Relaxed structures: MnSi on GaSb(001)

The contact is strained to fit the semiconductor's face, in one or more orientations, and the learned potential PET-MAD chose the terminations. DFT then relaxed each cell, with the semiconductor's middle held.

A periodic cell with two interfaces (Ga16Mn28Sb16Si25), relaxed in r2SCAN:
85
Lattice="4.3361 4.3361 0 -4.3361 4.3361 0 2.1135 -0.4695 39.798" pbc="T T T"
Ga 2.168 2.168 0.767
Ga 2.168 6.504 0.767
Sb -2.168 4.336 2.3
Sb 2.168 4.336 2.3
Ga 0 4.336 3.833
Ga 4.336 4.336 3.833
Sb 0 2.168 5.366
Sb 0 6.504 5.366
Ga 2.171 2.186 6.895
Ga 2.168 6.516 6.875
Sb -2.119 4.334 8.417
Sb 2.1 4.364 8.428
Ga 4.324 4.309 9.813
Ga -0.014 4.244 10.056
Sb 0.435 1.982 11.542
Sb -0.012 6.558 11.513
Ga -2.165 2.771 12.856
Mn -0.046 4.165 12.972
Mn 2.357 2.985 13.056
Ga -2.216 5.114 14.216
Mn -0.127 1.862 14.305
Si 2.054 5.056 14.369
Mn -0.039 6.23 14.411
Si 4.382 3.985 15.316
Mn -2.177 2.941 15.423
Si 0.039 3.946 15.43
Mn 2.123 2.993 15.478
Mn -1.341 5.151 16.745
Mn 3.011 5.154 16.694
Si 0.776 1.751 16.8
Si 0.782 6.085 16.805
Si -1.379 3.043 17.675
Si 2.967 3.064 17.672
Mn 0.868 8.317 17.749
Mn 0.863 3.977 17.785
Mn -0.1 1.817 19.012
Mn -0.107 6.148 19.013
Si -2.203 5.221 19.103
Si 2.145 5.228 19.091
Mn 2.083 2.994 20.048
Si -0.031 3.918 19.979
Si 4.312 3.925 19.961
Mn 2.075 7.326 20.055
Mn -1.328 5.158 21.31
Mn 3.014 5.156 21.306
Si 0.778 1.757 21.372
Si 0.777 6.088 21.372
Si -1.39 3.052 22.272
Si 2.942 3.053 22.272
Mn 0.854 3.985 22.321
Mn 5.189 3.986 22.324
Mn -0.102 1.797 23.572
Mn -0.103 6.136 23.567
Si 2.135 0.882 23.687
Si 2.134 5.216 23.683
Si -0.036 3.905 24.521
Si 4.297 3.902 24.527
Mn 2.056 7.324 24.646
Mn 2.052 2.989 24.651
Mn -1.306 5.147 25.88
Mn 3.026 5.148 25.882
Si 0.781 1.716 25.957
Si 0.779 6.057 25.956
Si 3.004 3.049 26.827
Si -1.335 3.052 26.829
Mn 0.861 3.96 26.948
Mn 5.199 3.956 26.951
Si 2.137 1.168 28.158
Si 2.138 5.513 28.16
Mn -0.048 1.732 28.255
Mn -0.049 6.064 28.264
Sb -0.06 3.837 29.801
Sb 4.276 3.844 29.799
Ga -2.232 3.861 31.384
Ga 2.104 3.862 31.383
Sb 2.113 1.693 32.907
Sb 2.112 6.029 32.907
Ga -0.055 1.699 34.432
Ga -0.055 6.035 34.432
Sb -0.055 3.867 35.965
Sb 4.281 3.867 35.965
Ga -2.223 3.867 37.498
Ga 2.113 3.867 37.498
Sb 2.113 1.699 39.032
Sb 2.113 6.035 39.032
